Relaxed point defects in HfSnO4 (P2/c)

Each is one defect in a periodic cell, named by the atoms that it adds and removes. Nearby atoms may have rearranged, and its site needn't be the most stable one. Unless it was free, the lattice is the bulk crystal's, which may come from another functional.

One interstitial Hf atom (Hf17O64Sn16, charge +3, atomic moments summing to 0.9 μB), loosely relaxed in r2SCAN:
97
Lattice="9.6582 -5.7394 0.1359 -9.6582 -5.7394 -0.1359 -0.0562 -5.7394 -10.4689" pbc="T T T"
O -5.982 -12.056 -10.092
O -1.162 -12.042 -10.139
O -1.336 -9.16 -10.067
O -1.376 -14.946 -10.035
O 3.436 -14.911 -10.027
O 3.66 -12.058 -9.981
O 3.485 -9.194 -9.999
O -1.174 -6.311 -10.046
Hf -4.885 -10.446 -9.265
Sn -2.458 -13.32 -9.236
Hf -0.046 -10.48 -9.18
Sn -2.472 -7.581 -9.159
Hf -0.047 -16.186 -9.131
Sn 2.362 -13.34 -9.13
Hf 4.773 -10.479 -9.079
Sn 2.363 -7.615 -9.13
O -3.759 -12.051 -8.351
O -3.555 -9.208 -8.361
O 1.066 -12.058 -8.277
O 1.242 -9.196 -8.261
O 1.049 -6.318 -8.305
O 1.291 -14.913 -8.233
O 6.064 -9.161 -8.193
O 5.888 -12.043 -8.121
O -1.33 -13.706 -7.507
O -1.122 -10.908 -7.472
O -5.896 -10.825 -7.524
O -1.373 -7.992 -7.454
O -6.187 -7.895 -7.509
O 3.439 -7.953 -7.414
O -1.141 -5.099 -7.417
O 3.731 -10.823 -7.33
Sn -2.48 -9.645 -6.673
Sn -7.176 -9.516 -6.699
Hf 0.008 -12.482 -6.559
Sn 2.333 -9.561 -6.57
Sn 7.197 -9.488 -6.551
Hf -0.002 -6.757 -6.632
Hf -4.862 -6.693 -6.569
Hf 4.8 -6.732 -6.519
O 1.256 -5.167 -5.78
O -3.765 -10.893 -5.702
O 1.102 -10.912 -5.658
O -3.596 -8.073 -5.741
O -8.453 -8.138 -5.639
O 1.225 -8.011 -5.631
O 6.161 -7.977 -5.562
O 5.957 -10.81 -5.428
O -1.322 -9.408 -4.949
O -6.172 -9.222 -4.892
O 3.439 -9.151 -4.893
O -5.995 -6.264 -4.855
O -0.897 -6.225 -4.87
O -1.068 -12.181 -4.835
O 3.697 -6.373 -4.788
O -1.384 -3.652 -4.793
Hf 0.402 -4.613 -4.116
Hf -4.902 -10.571 -4.009
Sn -2.439 -8.077 -3.964
Sn -7.226 -7.629 -3.987
Hf -2.437 -5.344 -3.96
Hf 0.026 -10.569 -3.918
Sn 2.351 -7.628 -3.939
Sn 7.22 -7.614 -3.828
Hf 4.386 -10.358 -3.681
O 1.12 -6.261 -3.073
O -3.976 -6.23 -3.056
O 1.086 -12.11 -3.003
O -3.554 -9.408 -2.979
O 6.167 -9.392 -2.998
O 1.296 -9.221 -3.033
O 5.85 -6.442 -2.955
O 1.344 -3.41 -2.895
O -1.172 -5.068 -2.361
O 3.572 -8.131 -2.283
O -6.102 -8.009 -2.294
O -1.109 -10.89 -2.224
O -1.281 -8.069 -2.186
O -1.379 -2.235 -2.229
O -6.127 -5.164 -2.149
O 3.682 -5.171 -2.131
Hf -0.012 -6.691 -1.358
Sn -2.395 -9.642 -1.255
Hf -4.873 -6.756 -1.294
Hf -0.016 -0.992 -1.272
Sn 2.303 -9.516 -1.228
Hf 4.775 -6.742 -1.23
Sn 2.45 -3.822 -1.22
Sn -2.415 -3.748 -1.239
O -3.504 -7.993 -0.47
O -3.734 -5.099 -0.509
O 1.054 -5.085 -0.458
O 1.023 -10.825 -0.402
O 1.309 -7.898 -0.416
O 1.342 -2.214 -0.377
O 6.113 -7.967 -0.282
O 5.906 -5.167 -0.317

One interstitial Sn atom (Hf16O64Sn17, charge +4), loosely relaxed in r2SCAN:
97
Lattice="9.6582 -5.7394 0.1359 -9.6582 -5.7394 -0.1359 -0.0562 -5.7394 -10.4689" pbc="T T T"
O -6.207 -9.194 -10.17
O -1.362 -14.936 -10.063
O -5.952 -12.078 -10.13
O -1.171 -12.042 -10.138
O -1.332 -9.153 -10.059
O -1.168 -6.31 -10.051
O 3.655 -12.065 -9.967
O 3.482 -9.194 -9.98
Hf -4.878 -10.46 -9.255
Sn -2.463 -13.322 -9.237
Hf -0.039 -10.484 -9.186
Sn -2.47 -7.581 -9.157
Hf -0.054 -16.198 -9.142
Sn 2.364 -13.372 -9.13
Hf 4.765 -10.482 -9.074
Sn 2.363 -7.595 -9.131
O -3.765 -12.051 -8.344
O 1.073 -12.067 -8.293
O -3.568 -9.199 -8.335
O 1.244 -9.196 -8.282
O 1.018 -6.339 -8.267
O 1.278 -14.935 -8.227
O 6.062 -9.156 -8.2
O 5.896 -12.042 -8.12
O -1.328 -13.698 -7.515
O -1.116 -10.897 -7.475
O -5.936 -10.841 -7.53
O -1.377 -7.998 -7.456
O -6.189 -7.938 -7.511
O 3.433 -7.949 -7.412
O -1.152 -5.103 -7.394
O 3.744 -10.827 -7.305
Sn -2.472 -9.642 -6.655
Sn -7.232 -9.55 -6.68
Hf 0.021 -12.472 -6.573
Sn 2.315 -9.551 -6.593
Sn 7.196 -9.465 -6.569
Hf -0.046 -6.756 -6.603
Hf -4.865 -6.738 -6.605
Hf 4.787 -6.722 -6.51
O -3.778 -10.88 -5.701
O 1.109 -10.899 -5.663
O -8.433 -8.099 -5.66
O -3.55 -8.023 -5.682
O 1.139 -5.168 -5.701
O 1.207 -7.997 -5.618
O 6.165 -7.968 -5.544
O 5.938 -10.775 -5.425
O -1.327 -9.391 -4.932
O -6.19 -9.23 -4.904
O 3.424 -9.133 -4.906
O -5.969 -6.294 -4.873
O -1.057 -12.159 -4.844
O -1.17 -6.463 -4.765
O 3.682 -6.362 -4.782
O -1.343 -3.643 -4.812
Hf -4.91 -10.55 -4.001
Sn -2.436 -8.03 -3.964
Sn -7.226 -7.627 -3.998
Sn -2.438 -5.149 -3.96
Hf 0.392 -4.639 -3.974
Hf 0.034 -10.551 -3.925
Sn 2.35 -7.626 -3.928
Hf 4.391 -10.377 -3.818
Sn 7.22 -7.546 -3.827
O -3.703 -6.466 -3.161
O 1.091 -6.296 -3.053
O 1.1 -12.101 -3.009
O -3.547 -9.39 -2.997
O 6.126 -9.38 -2.98
O 1.318 -9.232 -3.024
O 5.84 -6.419 -2.946
O 1.359 -3.397 -2.888
O -1.157 -5.036 -2.361
O 3.558 -8.099 -2.268
O -6.083 -7.995 -2.308
O -1.096 -10.878 -2.225
O -1.325 -8.021 -2.245
O -6.012 -5.168 -2.226
O -1.384 -2.227 -2.246
O 3.674 -5.16 -2.127
Sn -2.403 -9.64 -1.273
Hf -4.828 -6.754 -1.325
Hf -0.011 -6.739 -1.319
Hf -0.005 -0.982 -1.281
Sn 2.359 -9.552 -1.246
Hf 4.762 -6.732 -1.217
Sn 2.466 -3.812 -1.201
Sn -2.412 -3.725 -1.219
O -3.5 -7.999 -0.469
O -3.722 -5.102 -0.531
O 1.039 -5.089 -0.485
O 1.061 -10.841 -0.395
O 1.315 -7.939 -0.416
O 1.349 -2.21 -0.381
O 6.111 -7.958 -0.274
O 5.9 -5.157 -0.315

One interstitial Sn atom (Hf16O64Sn17, charge +2), loosely relaxed in r2SCAN:
97
Lattice="9.6582 -5.7394 0.1359 -9.6582 -5.7394 -0.1359 -0.0562 -5.7394 -10.4689" pbc="T T T"
O -5.997 -12.042 -10.072
O -1.155 -12.049 -10.131
O -1.332 -9.166 -10.075
O -1.394 -14.962 -10.015
O 3.434 -14.899 -10.022
O 3.663 -12.055 -9.991
O 3.488 -9.194 -10.004
O -1.174 -6.318 -10.044
Hf -4.885 -10.44 -9.271
Sn -2.457 -13.327 -9.233
Hf -0.052 -10.483 -9.174
Sn -2.473 -7.589 -9.163
Hf -0.045 -16.181 -9.127
Sn 2.362 -13.325 -9.131
Hf 4.779 -10.482 -9.085
Sn 2.363 -7.623 -9.13
O -3.758 -12.058 -8.354
O -3.537 -9.223 -8.381
O 1.062 -12.056 -8.266
O 1.241 -9.197 -8.254
O 1.063 -6.305 -8.326
O 1.294 -14.901 -8.239
O 6.06 -9.165 -8.185
O 5.882 -12.05 -8.13
O -1.334 -13.712 -7.497
O -1.13 -10.908 -7.464
O -5.868 -10.812 -7.52
O -1.371 -7.989 -7.455
O -6.196 -7.874 -7.511
O 3.725 -10.82 -7.352
O 3.439 -7.95 -7.414
O -1.139 -5.1 -7.429
Sn -2.488 -9.635 -6.664
Sn -7.149 -9.499 -6.71
Hf -0.001 -12.483 -6.551
Sn 2.341 -9.572 -6.561
Hf 0.022 -6.759 -6.644
Sn 7.192 -9.505 -6.54
Hf -4.851 -6.684 -6.548
Hf 4.804 -6.734 -6.516
O -3.653 -8.114 -5.796
O 1.331 -5.168 -5.817
O -3.758 -10.908 -5.7
O 1.088 -10.914 -5.657
O -8.476 -8.165 -5.626
O 1.238 -8.023 -5.639
O 6.158 -7.978 -5.565
O 5.955 -10.82 -5.445
O -1.341 -9.401 -4.938
O -6.172 -9.217 -4.883
O 3.446 -9.157 -4.894
O -6.03 -6.248 -4.863
O -0.742 -6.156 -4.92
O -1.074 -12.189 -4.83
O 3.711 -6.371 -4.783
O -1.406 -3.667 -4.792
Hf 0.418 -4.601 -4.184
Hf -4.883 -10.557 -4.01
Sn -2.44 -8.014 -3.964
Sn -7.231 -7.627 -3.978
Sn -2.433 -5.442 -3.963
Hf 0.007 -10.555 -3.917
Sn 2.357 -7.627 -3.947
Sn 7.219 -7.642 -3.828
Hf 4.371 -10.351 -3.618
O 1.154 -6.243 -3.068
O 1.073 -12.108 -3.008
O -3.534 -9.402 -2.99
O 6.188 -9.412 -3
O 1.291 -9.212 -3.041
O 5.855 -6.452 -2.96
O -4.129 -6.168 -3.01
O 1.334 -3.414 -2.891
O 3.592 -8.152 -2.293
O -6.115 -8.021 -2.285
O -1.171 -5.078 -2.343
O -1.116 -10.906 -2.226
O -1.377 -2.236 -2.226
O -1.226 -8.111 -2.129
O -6.199 -5.162 -2.115
O 3.697 -5.172 -2.132
Hf -0.022 -6.682 -1.382
Sn -2.386 -9.635 -1.263
Hf -4.896 -6.759 -1.283
Sn -2.409 -3.766 -1.252
Hf -0.02 -0.993 -1.275
Sn 2.276 -9.497 -1.219
Hf 4.784 -6.743 -1.237
Sn 2.443 -3.832 -1.226
O -3.505 -7.992 -0.47
O -3.736 -5.102 -0.5
O 0.997 -10.812 -0.408
O 1.316 -7.876 -0.413
O 1.06 -5.082 -0.437
O 1.342 -2.212 -0.376
O 6.116 -7.975 -0.293
O 5.914 -5.168 -0.324

One interstitial Sn atom (Hf16O64Sn17, charge +3, atomic moments summing to 0.9 μB), loosely relaxed in r2SCAN:
97
Lattice="9.6582 -5.7394 0.1359 -9.6582 -5.7394 -0.1359 -0.0562 -5.7394 -10.4689" pbc="T T T"
O -5.98 -12.057 -10.092
O -1.16 -12.046 -10.136
O -1.337 -9.164 -10.063
O -1.376 -14.947 -10.044
O 3.439 -14.915 -10.026
O 3.66 -12.061 -9.982
O 3.484 -9.196 -9.998
O -1.174 -6.314 -10.046
Hf -4.879 -10.448 -9.265
Sn -2.457 -13.324 -9.236
Hf -0.047 -10.484 -9.175
Sn -2.473 -7.585 -9.16
Hf -0.052 -16.189 -9.132
Sn 2.362 -13.344 -9.13
Hf 4.774 -10.483 -9.085
Sn 2.363 -7.616 -9.131
O -3.759 -12.054 -8.351
O -3.555 -9.208 -8.352
O 1.066 -12.062 -8.276
O 1.244 -9.198 -8.262
O 1.047 -6.319 -8.305
O 1.289 -14.917 -8.235
O 6.065 -9.164 -8.197
O 5.887 -12.047 -8.125
O -1.33 -13.709 -7.507
O -1.124 -10.906 -7.465
O -5.897 -10.824 -7.525
O -1.371 -7.996 -7.457
O -6.194 -7.897 -7.507
O 3.44 -7.951 -7.412
O -1.141 -5.102 -7.41
O 3.738 -10.822 -7.332
Sn -2.478 -9.637 -6.657
Sn -7.182 -9.52 -6.698
Hf 0.008 -12.482 -6.558
Sn 2.336 -9.565 -6.572
Sn 7.192 -9.488 -6.555
Hf 0 -6.764 -6.633
Hf -4.863 -6.699 -6.571
Hf 4.798 -6.727 -6.515
O 1.256 -5.175 -5.774
O -3.767 -10.888 -5.7
O 1.099 -10.911 -5.66
O -3.588 -8.056 -5.732
O -8.467 -8.151 -5.635
O 1.23 -8.016 -5.631
O 6.162 -7.972 -5.559
O 5.951 -10.804 -5.438
O -1.329 -9.385 -4.934
O -6.171 -9.218 -4.897
O 3.44 -9.158 -4.892
O -6.013 -6.266 -4.869
O -0.878 -6.265 -4.851
O -1.07 -12.173 -4.837
O 3.701 -6.369 -4.783
O -1.385 -3.657 -4.797
Hf 0.403 -4.631 -4.106
Hf -4.897 -10.556 -4.005
Sn -2.438 -8.016 -3.963
Sn -7.234 -7.632 -3.988
Sn -2.436 -5.309 -3.962
Hf 0.021 -10.555 -3.923
Sn 2.359 -7.632 -3.938
Sn 7.22 -7.602 -3.828
Hf 4.382 -10.375 -3.691
O -3.994 -6.27 -3.076
O 1.138 -6.263 -3.06
O 1.082 -12.108 -3.008
O -3.545 -9.387 -2.994
O 6.168 -9.399 -2.995
O 1.295 -9.217 -3.029
O 5.851 -6.435 -2.954
O 1.343 -3.418 -2.896
O -1.167 -5.063 -2.351
O 3.587 -8.144 -2.287
O -6.106 -8.014 -2.295
O -1.107 -10.887 -2.226
O -1.289 -8.054 -2.194
O -6.127 -5.173 -2.155
O -1.381 -2.23 -2.232
O 3.686 -5.171 -2.13
Hf -0.011 -6.698 -1.357
Sn -2.397 -9.636 -1.269
Hf -4.875 -6.763 -1.293
Hf -0.015 -0.987 -1.277
Sn 2.308 -9.52 -1.23
Hf 4.774 -6.742 -1.231
Sn 2.448 -3.826 -1.218
Sn -2.409 -3.748 -1.236
O -3.505 -7.996 -0.469
O -3.734 -5.103 -0.516
O 1.048 -5.084 -0.457
O 1.024 -10.825 -0.401
O 1.316 -7.899 -0.418
O 1.342 -2.212 -0.379
O 6.112 -7.97 -0.283
O 5.908 -5.166 -0.324

One interstitial Sn atom (Hf16O64Sn17, charge +1, atomic moments summing to 0.8 μB), loosely relaxed in r2SCAN:
97
Lattice="9.6582 -5.7394 0.1359 -9.6582 -5.7394 -0.1359 -0.0562 -5.7394 -10.4689" pbc="T T T"
O -6.008 -12.042 -10.065
O -1.155 -12.043 -10.136
O -1.387 -14.96 -10.024
O 3.432 -14.898 -10.019
O 3.657 -12.049 -9.994
O -1.328 -9.154 -10.033
O 3.488 -9.192 -10.005
O -1.174 -6.311 -10.046
Hf -4.888 -10.441 -9.27
Sn -2.457 -13.322 -9.239
Hf -0.052 -10.483 -9.171
Sn -2.475 -7.583 -9.157
Hf -0.045 -16.18 -9.128
Sn 2.363 -13.323 -9.13
Hf 4.778 -10.482 -9.089
Sn 2.362 -7.626 -9.13
O -3.759 -12.054 -8.35
O -3.546 -9.222 -8.371
O 1.068 -12.051 -8.264
O 1.239 -9.194 -8.253
O 1.07 -6.304 -8.331
O 1.294 -14.901 -8.242
O 6.059 -9.159 -8.221
O 5.881 -12.043 -8.125
O -1.323 -13.714 -7.516
O -1.133 -10.908 -7.466
O -5.875 -10.811 -7.517
O -6.201 -7.871 -7.511
O 3.723 -10.822 -7.36
O -1.379 -7.988 -7.441
O 3.445 -7.954 -7.413
O -1.127 -5.117 -7.442
Sn -2.491 -9.636 -6.66
Sn -7.152 -9.498 -6.709
Hf -0.006 -12.486 -6.554
Sn 2.346 -9.573 -6.564
Sn 7.182 -9.513 -6.551
Hf 0.024 -6.759 -6.647
Hf -4.855 -6.682 -6.543
Hf 4.803 -6.731 -6.516
O -3.658 -8.112 -5.8
O 1.329 -5.168 -5.818
O -3.762 -10.904 -5.695
O 1.099 -10.916 -5.662
O -8.478 -8.165 -5.63
O 1.246 -8.029 -5.646
O 6.15 -7.974 -5.584
O 5.918 -10.829 -5.44
O -1.338 -9.403 -4.941
O -6.173 -9.215 -4.883
O 3.449 -9.161 -4.893
O -6.042 -6.252 -4.867
O -0.724 -6.186 -4.919
O -1.061 -12.162 -4.849
O 3.711 -6.369 -4.783
O -1.394 -3.665 -4.797
Hf 0.408 -4.611 -4.177
Hf -4.886 -10.557 -3.999
Sn -2.438 -8.014 -3.964
Sn -7.236 -7.631 -3.975
Sn -2.434 -5.429 -3.96
Hf 0.01 -10.556 -3.927
Sn 2.361 -7.631 -3.949
Sn 7.22 -7.625 -3.828
Hf 4.378 -10.357 -3.619
O 1.17 -6.249 -3.063
O 1.073 -12.106 -3.008
O -3.537 -9.403 -2.987
O 6.177 -9.406 -3.004
O 1.295 -9.214 -3.043
O -4.15 -6.194 -3.011
O 5.843 -6.423 -2.942
O 1.332 -3.419 -2.895
O -1.122 -5.088 -2.356
O 3.598 -8.157 -2.292
O -6.124 -8.025 -2.279
O -1.112 -10.9 -2.231
O -1.367 -2.23 -2.211
O -1.22 -8.107 -2.125
O -6.2 -5.164 -2.112
O 3.685 -5.173 -2.127
Hf -0.017 -6.68 -1.387
Sn -2.384 -9.633 -1.268
Hf -4.898 -6.757 -1.278
Hf -0.021 -0.992 -1.276
Sn 2.279 -9.497 -1.219
Hf 4.789 -6.747 -1.235
Sn -2.395 -3.776 -1.238
Sn 2.436 -3.833 -1.226
O -3.5 -7.991 -0.481
O -3.753 -5.121 -0.482
O 1.001 -10.81 -0.409
O 1.323 -7.874 -0.414
O 1.062 -5.084 -0.428
O 1.336 -2.215 -0.377
O 6.105 -7.975 -0.272
O 5.917 -5.167 -0.324

O in place of one Hf atom (Hf15O65Sn16, charge +2, atomic moments summing to 1.6 μB), loosely relaxed in r2SCAN:
96
Lattice="9.6582 -5.7394 0.1359 -9.6582 -5.7394 -0.1359 -0.0562 -5.7394 -10.4689" pbc="T T T"
O -5.916 -12.147 -10.122
O -1.139 -12.089 -10.059
O -1.396 -9.261 -10.091
O -6.292 -9.236 -10.096
O -1.022 -14.847 -9.981
O 3.722 -12.052 -10.035
O 3.511 -9.249 -10.045
O -1.208 -6.401 -10.013
O -0.109 -15.617 -9.242
Sn 2.366 -13.268 -9.231
Hf -4.915 -10.499 -9.239
Hf -0.05 -10.464 -9.16
Sn -2.515 -7.708 -9.163
Sn 2.408 -7.7 -9.153
Sn -2.45 -13.284 -9.099
Hf 4.821 -10.489 -9.08
O 0.743 -14.885 -8.518
O -3.812 -12.061 -8.287
O 1.037 -12.113 -8.262
O -3.61 -9.256 -8.27
O 1.086 -6.402 -8.325
O 5.813 -12.151 -8.197
O 1.302 -9.268 -8.226
O 6.18 -9.232 -8.205
O -6.355 -8.032 -7.591
O -6.047 -10.877 -7.527
O -1.339 -8.064 -7.493
O -1.393 -13.692 -7.384
O -1.135 -10.881 -7.44
O 3.693 -10.888 -7.39
O 3.506 -8.016 -7.411
O -1.354 -5.284 -7.204
Sn -2.453 -9.594 -6.568
Hf -4.909 -6.757 -6.609
Hf 0.011 -6.794 -6.643
Hf -0.027 -12.436 -6.509
Sn -7.237 -9.593 -6.547
Sn 2.398 -9.589 -6.502
Sn 7.127 -9.513 -6.393
Hf 4.755 -6.72 -6.448
O -3.791 -10.856 -5.717
O -3.541 -7.982 -5.704
O 1.045 -5.126 -5.728
O 1.265 -13.769 -5.616
O 1.068 -10.862 -5.609
O 5.832 -10.879 -5.6
O 1.3 -7.992 -5.635
O 6.071 -7.961 -5.512
O -6.127 -9.184 -4.904
O -5.979 -6.357 -4.885
O -1.109 -6.365 -4.907
O -1.093 -12.098 -4.773
O -1.35 -9.258 -4.831
O 3.504 -9.22 -4.788
O -1.38 -3.494 -4.833
O 3.679 -6.309 -4.747
Hf -4.832 -10.475 -3.984
Sn -7.272 -7.641 -3.992
Sn -2.423 -7.644 -3.989
Hf -0.024 -4.747 -3.969
Hf -0.014 -10.481 -3.881
Hf 4.808 -10.494 -3.854
Sn 2.396 -7.64 -3.91
Sn 7.23 -7.647 -3.803
O -3.541 -9.196 -3.058
O -3.724 -6.36 -3.102
O 1.055 -6.357 -3.076
O 1.07 -12.106 -2.953
O 1.344 -9.23 -3.018
O 5.946 -6.318 -2.966
O 1.317 -3.521 -3.024
O 6.119 -9.226 -2.926
O -6.157 -7.98 -2.279
O -1.297 -8.016 -2.243
O 3.554 -7.959 -2.197
O -5.878 -5.137 -2.247
O -1.103 -5.12 -2.24
O -1.336 -2.257 -2.215
O -1.08 -10.872 -2.133
O 3.759 -5.115 -2.131
Sn -2.415 -9.582 -1.391
Hf -4.787 -6.763 -1.373
Sn 2.491 -9.51 -1.319
Hf -0.014 -6.697 -1.334
Hf 4.874 -6.714 -1.264
Sn -2.435 -3.852 -1.347
Sn 2.418 -3.854 -1.281
Hf -0.043 -1.053 -1.222
O 1.299 -11.009 -0.636
O 1.366 -7.94 -0.47
O -3.737 -5.143 -0.462
O -3.363 -8.018 -0.398
O 1.101 -5.138 -0.406
O 1.299 -2.319 -0.363
O 6.109 -8.022 -0.302
O 6.016 -5.136 -0.316

O in place of one Hf atom (Hf15O65Sn16, charge -2), loosely relaxed in r2SCAN:
96
Lattice="9.6582 -5.7394 0.1359 -9.6582 -5.7394 -0.1359 -0.0562 -5.7394 -10.4689" pbc="T T T"
O -5.939 -12.122 -10.133
O -6.235 -9.265 -10.08
O -1.347 -9.102 -10.083
O 3.716 -12.124 -9.98
O -1.235 -11.907 -10.01
O 3.432 -9.286 -10.005
O -1.205 -6.283 -9.788
Sn -2.452 -13.373 -9.243
Hf -4.907 -10.54 -9.219
Sn 2.352 -13.397 -9.091
Hf 4.787 -10.513 -9.111
Hf -0.04 -10.415 -9.146
Sn -2.552 -7.723 -9.096
Sn 2.405 -7.659 -9.125
O 8.579 -10.762 -8.856
O -3.804 -12.141 -8.323
O 1.118 -11.956 -8.31
O -3.539 -9.335 -8.279
O 5.852 -12.115 -8.174
O 6.158 -9.275 -8.238
O 1.295 -9.214 -8.191
O 1.224 -6.431 -8.16
O 1.132 -14.517 -7.899
O -1.271 -5.297 -7.553
O -1.435 -13.707 -7.468
O -5.964 -10.861 -7.476
O -1.328 -8.062 -7.461
O -6.096 -7.995 -7.524
O -1.082 -10.915 -7.433
O 3.725 -10.863 -7.363
O 3.549 -8.048 -7.394
Hf 0.098 -12.627 -6.672
Sn -2.4 -9.659 -6.563
Sn -7.307 -9.556 -6.637
Hf 0.099 -6.769 -6.64
Hf -4.885 -6.726 -6.572
Sn 2.397 -9.594 -6.496
Sn 7.181 -9.531 -6.459
Hf 4.777 -6.739 -6.453
O -3.764 -10.889 -5.698
O 1.107 -10.92 -5.662
O -3.53 -8.015 -5.747
O 5.904 -10.844 -5.582
O -8.341 -7.976 -5.615
O 1.296 -8.03 -5.592
O 1.051 -5.141 -5.647
O 6.103 -7.992 -5.518
O -1.063 -12.157 -4.897
O -1.34 -9.296 -4.851
O -6.156 -9.249 -4.909
O -1.128 -6.346 -4.934
O -1.33 -3.541 -4.884
O 3.497 -9.236 -4.773
O -5.936 -6.364 -4.847
O 3.685 -6.384 -4.731
Sn -2.435 -7.632 -4.065
Hf -0.003 -10.576 -3.961
Hf -4.855 -10.51 -3.989
Sn -7.254 -7.673 -3.962
Hf -0.03 -4.849 -3.897
Hf 4.828 -10.457 -3.844
Sn 2.361 -7.673 -3.849
Sn 7.296 -7.647 -3.815
O -3.55 -9.224 -3.113
O -3.755 -6.361 -3.141
O 1.044 -12.154 -2.99
O 1.308 -9.285 -3.018
O 1.008 -6.432 -2.981
O 5.919 -6.375 -2.97
O 1.318 -3.574 -3.001
O 6.166 -9.223 -2.927
O -1.357 -7.933 -2.411
O -6.176 -7.99 -2.25
O -5.904 -5.081 -2.278
O -1.115 -10.855 -2.208
O 3.532 -8.002 -2.16
O -1.133 -5.145 -2.182
O -1.312 -2.196 -2.192
O 3.729 -5.125 -2.118
Sn -2.409 -9.493 -1.399
Hf -4.83 -6.692 -1.412
Sn 2.36 -3.871 -1.253
Sn -2.382 -3.791 -1.33
Sn 2.393 -9.559 -1.241
Hf -0.143 -6.867 -1.173
Hf 4.838 -6.719 -1.247
Hf 0.076 -0.831 -1.182
O 1.207 -10.927 -0.512
O -3.611 -7.978 -0.469
O -3.738 -5.08 -0.484
O 1.416 -7.905 -0.41
O 1.031 -5.136 -0.409
O 5.96 -5.096 -0.358
O 6.133 -7.971 -0.278
O 1.291 -2.279 -0.347
O -1.167 -8.69 -0.017

O in place of one Hf atom (Hf15O65Sn16, charge -4), loosely relaxed in r2SCAN:
96
Lattice="9.6582 -5.7394 0.1359 -9.6582 -5.7394 -0.1359 -0.0562 -5.7394 -10.4689" pbc="T T T"
O -1.278 -14.572 -10.424
O -6.172 -9.234 -10.191
O -5.95 -12.11 -10.145
O -1.405 -9.257 -10.059
O -1.322 -6.419 -10.124
O 3.679 -12.11 -10.026
O -1.214 -11.999 -10.028
O 3.439 -9.284 -10.017
Sn -2.461 -13.42 -9.246
Sn 2.34 -13.386 -9.218
Hf -4.91 -10.511 -9.241
Sn -2.485 -7.656 -9.173
Sn 2.378 -7.659 -9.159
Hf -0.06 -10.481 -9.144
Hf 4.782 -10.516 -9.107
O 0.913 -14.771 -8.828
O -3.822 -12.131 -8.357
O 1.078 -12.068 -8.283
O -3.571 -9.276 -8.308
O 1.307 -9.273 -8.262
O 5.785 -12.157 -8.209
O 6.121 -9.284 -8.237
O 1.206 -6.444 -8.19
O -6.256 -8.015 -7.551
O -5.97 -10.84 -7.485
O -1.339 -8.046 -7.487
O 0.794 -14.637 -7.386
O -1.537 -13.62 -7.436
O -1.1 -10.909 -7.432
O 3.672 -10.874 -7.383
O 3.535 -8.039 -7.422
O -1.279 -5.214 -7.334
Hf -0.045 -6.577 -6.725
Hf 0.059 -12.653 -6.607
Sn -2.417 -9.621 -6.609
Hf -4.929 -6.74 -6.612
Sn -7.247 -9.585 -6.504
Sn 2.338 -9.562 -6.52
Sn 7.225 -9.581 -6.47
Hf 4.803 -6.769 -6.481
O -3.558 -8.006 -5.759
O -3.765 -10.89 -5.732
O 1.071 -10.92 -5.691
O 5.845 -10.871 -5.62
O 1.252 -8.002 -5.647
O -8.311 -7.952 -5.538
O 6.074 -8.041 -5.509
O 1.124 -5.183 -5.545
O -1.103 -12.166 -4.889
O -1.383 -9.313 -4.866
O -6.1 -9.221 -4.855
O -5.942 -6.375 -4.863
O -1.32 -3.53 -4.851
O 3.471 -9.247 -4.813
O -1.104 -6.386 -4.818
O 3.698 -6.383 -4.769
Sn -2.447 -7.665 -4.056
Hf -0.015 -10.584 -3.967
Hf -4.828 -10.546 -3.989
Hf 4.819 -10.462 -3.899
Sn 2.316 -7.658 -3.927
Sn -7.254 -7.631 -3.898
Hf -0.04 -4.846 -3.884
Sn 7.289 -7.689 -3.818
O -3.76 -6.379 -3.155
O -3.553 -9.253 -3.102
O 1.296 -9.282 -3.079
O 1.027 -12.121 -3.032
O 1.024 -6.422 -2.971
O 5.923 -6.402 -2.976
O 1.336 -3.583 -2.987
O 6.159 -9.263 -2.939
O -1.373 -7.976 -2.384
O -1.145 -10.864 -2.259
O 3.542 -8.017 -2.258
O -5.903 -5.111 -2.329
O -6.165 -7.998 -2.225
O -1.133 -5.167 -2.166
O -1.299 -2.258 -2.226
O 3.721 -5.146 -2.146
Sn -2.42 -9.556 -1.369
Hf -4.819 -6.69 -1.411
Sn 2.4 -9.585 -1.323
Hf 4.822 -6.769 -1.27
Sn -2.39 -3.807 -1.333
Hf -0.137 -6.875 -1.226
Sn 2.36 -3.894 -1.248
Hf -0.006 -0.825 -1.121
O 1.24 -10.941 -0.566
O 1.449 -7.898 -0.584
O -3.619 -7.987 -0.482
O -3.741 -5.104 -0.495
O 1.053 -5.182 -0.397
O 5.892 -5.12 -0.381
O 1.281 -2.308 -0.371
O 6.093 -8.02 -0.319
